Relaxed structures: TiRhSb

Films of TiRhSb with (110) faces were cut to different thicknesses. Each has the bulk's composition, and bare surfaces. The in-plane lattice was held at the bulk's, and all atoms relaxed.

TiRhSb (F-43m), relaxed in BEEF-vdW (VASP):
{"group": "F-43m", "cell": {"a": 6.157}, "sites": [["Rh", "4c", 0.25, 0.25, 0.25], ["Sb", "4b", 0, 0, 0.5], ["Ti", "4a", 0, 0, 0]]}

TiRhSb (F-43m), relaxed in r2SCAN+D3(BJ)-ATM (our DFT code):
{"group": "F-43m", "cell": {"a": 6.086}, "sites": [["Rh", "4c", 0.25, 0.25, 0.25], ["Sb", "4b", 0, 0, 0.5], ["Ti", "4a", 0, 0, 0]]}

The (110) surface of TiRhSb (F-43m), 4.3 Å film, relaxed in r2SCAN (our DFT code):
6
Lattice="6.1046 0 0 0 4.3166 0 0 0 15.1451" pbc="T T F"
Sb 0.074 2.158 6.231
Rh 4.54 0 6.645
Ti 3.016 2.158 6.793
Ti 6.068 0 8.352
Rh 1.488 2.158 8.5
Sb 3.127 0 8.914

The (110) surface of TiRhSb (F-43m), 4.3 Å film, relaxed in PBEsol (our DFT code):
6
Lattice="6.0674 0 0 0 4.2903 0 0 0 15.1451" pbc="T T F"
Sb 0.065 2.145 6.254
Rh 4.514 0 6.644
Ti 3.005 2.145 6.78
Ti 6.039 0 8.365
Rh 1.48 2.145 8.501
Sb 3.099 0 8.891

The (110) surface of TiRhSb (F-43m), 4.3 Å film, relaxed in BEEF-vdW (VASP):
6
Lattice="6.1565 0 0 0 4.3533 0 0 0 15.1451" pbc="T T F"
Sb 0.092 2.177 6.219
Rh 4.565 0 6.607
Ti 3.038 2.177 6.784
Ti 6.116 0 8.361
Rh 1.487 2.177 8.538
Sb 3.171 0 8.926

The (110) surface of TiRhSb (F-43m), 4.3 Å film, relaxed in r2SCAN+D3(BJ)-ATM (our DFT code):
6
Lattice="6.0855 0 0 0 4.3031 0 0 0 15.1451" pbc="T T F"
Sb 0.079 2.152 6.23
Rh 4.524 0 6.64
Ti 3.004 2.152 6.791
Ti 6.047 0 8.354
Rh 1.481 2.152 8.505
Sb 3.122 0 8.915

The (110) surface of TiRhSb (F-43m), 6.4 Å film, relaxed in r2SCAN (our DFT code):
9
Lattice="6.1046 0 0 0 4.3166 0 0 0 17.2903" pbc="T T F"
Sb 0.126 2.158 6.282
Ti 3.091 2.158 6.635
Rh 4.544 0 6.658
Sb 2.922 0 8.645
Ti 5.975 0 8.645
Rh 1.525 2.158 8.645
Rh 4.544 0 10.633
Ti 3.091 2.158 10.655
Sb 0.126 2.158 11.008

The (110) surface of TiRhSb (F-43m), 6.4 Å film, relaxed in PBEsol (our DFT code):
9
Lattice="6.0674 0 0 0 4.2903 0 0 0 17.2903" pbc="T T F"
Sb 0.121 2.145 6.302
Ti 3.075 2.145 6.643
Rh 4.518 0 6.656
Sb 2.907 0 8.645
Ti 5.944 0 8.645
Rh 1.506 2.145 8.645
Rh 4.518 0 10.634
Ti 3.075 2.145 10.647
Sb 0.121 2.145 10.988

The (110) surface of TiRhSb (F-43m), 6.4 Å film, relaxed in BEEF-vdW (VASP):
9
Lattice="6.1565 0 0 0 4.3533 0 0 0 17.2903" pbc="T T F"
Sb 0.138 2.177 6.245
Rh 4.579 0 6.624
Ti 3.11 2.177 6.612
Sb 2.951 0 8.645
Ti 6.033 0 8.645
Rh 1.527 2.177 8.645
Rh 4.579 0 10.667
Ti 3.11 2.177 10.678
Sb 0.138 2.177 11.045

The (110) surface of TiRhSb (F-43m), 6.4 Å film, relaxed in r2SCAN+D3(BJ)-ATM (our DFT code):
9
Lattice="6.0855 0 0 0 4.3031 0 0 0 17.2903" pbc="T T F"
Sb 0.13 2.152 6.283
Ti 3.079 2.152 6.634
Rh 4.53 0 6.657
Sb 2.913 0 8.645
Ti 5.957 0 8.645
Rh 1.515 2.152 8.645
Rh 4.53 0 10.634
Ti 3.079 2.152 10.656
Sb 0.13 2.152 11.007

The (110) surface of TiRhSb (F-43m), 8.6 Å film, relaxed in r2SCAN (our DFT code):
12
Lattice="6.1046 0 0 0 4.3166 0 0 0 19.4354" pbc="T T F"
Sb 0.141 2.158 6.257
Rh 4.561 0 6.666
Ti 3.102 2.158 6.665
Ti 6.03 0 8.552
Rh 1.508 2.158 8.621
Sb 2.973 0 8.709
Sb 6.025 2.158 10.727
Rh 4.56 0 10.815
Ti 2.978 2.158 10.883
Ti 0.05 0 12.771
Rh 1.509 2.158 12.77
Sb 3.193 0 13.178

The (110) surface of TiRhSb (F-43m), 8.6 Å film, relaxed in PBEsol (our DFT code):
12
Lattice="6.0674 0 0 0 4.2903 0 0 0 19.4354" pbc="T T F"
Sb 0.128 2.145 6.286
Rh 4.535 0 6.673
Ti 3.085 2.145 6.676
Ti 5.997 0 8.567
Rh 1.497 2.145 8.621
Sb 2.959 0 8.713
Sb 5.993 2.145 10.722
Rh 4.531 0 10.814
Ti 2.964 2.145 10.868
Ti 0.052 0 12.759
Rh 1.501 2.145 12.762
Sb 3.162 0 13.149

The (110) surface of TiRhSb (F-43m), 8.6 Å film, relaxed in BEEF-vdW (VASP):
12
Lattice="6.1565 0 0 0 4.3533 0 0 0 19.4354" pbc="T T F"
Sb 0.148 2.177 6.214
Rh 4.593 0 6.62
Ti 3.119 2.177 6.631
Ti 6.087 0 8.539
Rh 1.519 2.177 8.606
Sb 3.004 0 8.7
Sb 6.082 2.177 10.735
Rh 4.597 0 10.829
Ti 3.009 2.177 10.897
Ti 0.041 0 12.805
Rh 1.514 2.177 12.816
Sb 3.226 0 13.222

The (110) surface of TiRhSb (F-43m), 8.6 Å film, relaxed in r2SCAN+D3(BJ)-ATM (our DFT code):
12
Lattice="6.0855 0 0 0 4.3031 0 0 0 19.4354" pbc="T T F"
Sb 0.143 2.152 6.261
Rh 4.546 0 6.667
Ti 3.092 2.152 6.666
Ti 6.011 0 8.557
Rh 1.5 2.152 8.624
Sb 2.964 0 8.71
Sb 6.007 2.152 10.725
Rh 4.543 0 10.811
Ti 2.968 2.152 10.878
Ti 0.049 0 12.77
Rh 1.503 2.152 12.768
Sb 3.186 0 13.174

The (110) surface of TiRhSb (F-43m), 10.7 Å film, relaxed in r2SCAN (our DFT code):
15
Lattice="6.1046 0 0 0 4.3166 0 0 0 21.5805" pbc="T T F"
Sb 0.157 2.158 6.257
Ti 3.114 2.158 6.649
Rh 4.579 0 6.652
Ti 6.032 0 8.567
Rh 1.52 2.158 8.629
Sb 2.978 0 8.674
Rh 4.522 0 10.79
Ti 3.017 2.158 10.79
Sb 6.064 2.158 10.79
Sb 2.978 0 12.907
Ti 6.032 0 13.014
Rh 1.52 2.158 12.952
Rh 4.579 0 14.929
Ti 3.114 2.158 14.931
Sb 0.157 2.158 15.324

The (110) surface of TiRhSb (F-43m), 10.7 Å film, relaxed in PBEsol (our DFT code):
15
Lattice="6.0674 0 0 0 4.2903 0 0 0 21.5805" pbc="T T F"
Sb 0.146 2.145 6.292
Rh 4.552 0 6.664
Ti 3.099 2.145 6.668
Ti 5.998 0 8.587
Rh 1.507 2.145 8.638
Sb 2.962 0 8.684
Rh 4.497 0 10.79
Ti 2.999 2.145 10.79
Sb 6.03 2.145 10.79
Sb 2.962 0 12.896
Rh 1.507 2.145 12.943
Ti 5.998 0 12.994
Rh 4.552 0 14.916
Ti 3.099 2.145 14.912
Sb 0.146 2.145 15.289

The (110) surface of TiRhSb (F-43m), 10.7 Å film, relaxed in BEEF-vdW (VASP):
15
Lattice="6.1565 0 0 0 4.3533 0 0 0 21.5805" pbc="T T F"
Sb 0.164 2.177 6.201
Rh 4.611 0 6.595
Ti 3.132 2.177 6.606
Ti 6.088 0 8.544
Rh 1.529 2.177 8.604
Sb 3.008 0 8.654
Rh 4.564 0 10.79
Ti 3.044 2.177 10.79
Sb 6.12 2.177 10.79
Sb 3.008 0 12.926
Ti 6.088 0 13.036
Rh 1.529 2.177 12.977
Rh 4.611 0 14.985
Ti 3.132 2.177 14.975
Sb 0.164 2.177 15.38

The (110) surface of TiRhSb (F-43m), 10.7 Å film, relaxed in r2SCAN+D3(BJ)-ATM (our DFT code):
15
Lattice="6.0855 0 0 0 4.3031 0 0 0 21.5805" pbc="T T F"
Sb 0.159 2.152 6.264
Rh 4.564 0 6.656
Ti 3.104 2.152 6.653
Ti 6.013 0 8.575
Rh 1.512 2.152 8.635
Sb 2.969 0 8.679
Rh 4.509 0 10.79
Ti 3.007 2.152 10.79
Sb 6.045 2.152 10.79
Sb 2.969 0 12.902
Rh 1.512 2.152 12.945
Ti 6.013 0 13.006
Rh 4.564 0 14.924
Ti 3.104 2.152 14.927
Sb 0.159 2.152 15.316
